Relaxed surfaces of TiWTc (Cmcm)

Miller indices refer to the conventional cell with roughly a = 3.1 Å, b = 13.4 Å, c = 4.4 Å. A slab's termination, or an adsorbate's site, needn't be the most stable one. Unless it was free, the lattice is the bulk crystal's, which may come from another functional.

A (010) slab (4 Tc, 4 Ti and 4 W atoms), relaxed in r2SCAN:
12
Lattice="3.1142 0 0 0 4.3609 0 0 0 26.0656" pbc="T T F"
Ti 0 3.271 7.415
Tc 1.557 1.09 7.53
W 0 1.09 9.609
W 1.557 3.271 9.735
Tc 0 3.271 11.882
Ti 1.557 1.09 11.966
Ti 1.557 3.271 14.099
Tc 0 1.09 14.184
W 1.557 1.09 16.331
W 0 3.271 16.457
Tc 1.557 3.271 18.536
Ti 0 1.09 18.65

A (001) slab (8 Tc, 8 Ti and 8 W atoms), relaxed in r2SCAN:
24
Lattice="3.1142 0 0 -1.5571 6.7327 0 0 0 30.003" pbc="T T F"
Ti 0 1.077 7.424
W 1.557 3.491 7.422
Tc 0 5.535 7.483
Tc 1.557 1.149 9.535
W 0 3.31 9.531
Ti 1.557 5.658 9.575
Ti 0 1.075 11.736
W 1.557 3.433 11.731
Tc 0 5.58 11.734
Tc 1.557 1.152 13.909
W 0 3.295 13.909
Ti 1.557 5.662 13.911
Ti 0 1.071 16.092
W 1.557 3.437 16.094
Tc 0 5.581 16.094
Tc 1.557 1.153 18.269
W 0 3.3 18.272
Ti 1.557 5.658 18.267
Ti 0 1.075 20.428
W 1.557 3.423 20.472
Tc 0 5.584 20.468
Tc 1.557 1.198 22.52
W 0 3.242 22.581
Ti 1.557 5.655 22.579

A (131) slab (10 Tc, 10 Ti and 10 W atoms), relaxed in r2SCAN:
30
Lattice="5.3587 0 0 -2.6439 7.7318 0 0 0 23.6363" pbc="T T F"
Ti 0.955 4.341 7.419
W -0.811 6.888 7.442
Tc 0.08 1.774 7.491
Ti 2.757 1.856 7.48
Tc 3.65 4.486 7.498
W 1.848 7.085 7.51
Ti 0.929 0.628 9.625
Tc 3.609 0.566 9.598
Ti -0.844 3.116 9.592
Tc 1.832 3.184 9.62
W 2.726 5.686 9.577
W 0.046 5.792 9.637
Tc 0.017 1.935 11.832
Ti 2.699 1.873 11.791
W 0.926 4.427 11.79
W 3.598 4.551 11.846
Tc -0.851 7.042 11.805
Ti 1.826 7.105 11.845
Ti 0.88 0.618 14.011
Tc 3.559 0.68 14.038
W -0.88 3.186 13.999
Tc 2.693 5.794 14.016
Ti 0.01 5.862 14.045
W 1.799 3.292 14.059
W 2.677 1.893 16.126
Tc 0.874 4.492 16.138
Tc -0.914 7.204 16.145
W -0.023 2.09 16.195
Ti 3.569 4.637 16.217
Ti 1.768 7.122 16.157

A (021) slab (8 Tc, 8 Ti and 8 W atoms), relaxed in r2SCAN with the first 10 atoms held:
24
Lattice="3.1142 0 0 -1.5571 8.0216 0 0 0 28.7609" pbc="T T F"
Tc 0 6.463 11.618
Tc 1.557 1.559 12.196
W 1.557 4.662 12.784
Ti 1.557 7.716 13.404
Ti 0 2.676 14.071
W 0 5.73 14.69
Tc 1.557 0.812 15.278
Tc 1.557 3.93 15.856
W 1.557 7.033 16.444
Ti 0 2.065 17.064
W 0 0.823 7.525
Tc 0 4.121 8.134
Tc 0 7.247 8.542
W 1.557 2.279 9.09
Ti 1.557 5.311 9.728
Ti 0 0.314 10.431
W 0 3.358 11.041
Ti 0 5.056 17.704
W 1.557 0.087 18.353
Tc 1.557 3.172 18.975
Tc 1.557 6.263 19.548
W 0 1.33 20.107
Ti 0 4.335 20.602
Ti 0 7.428 21.236
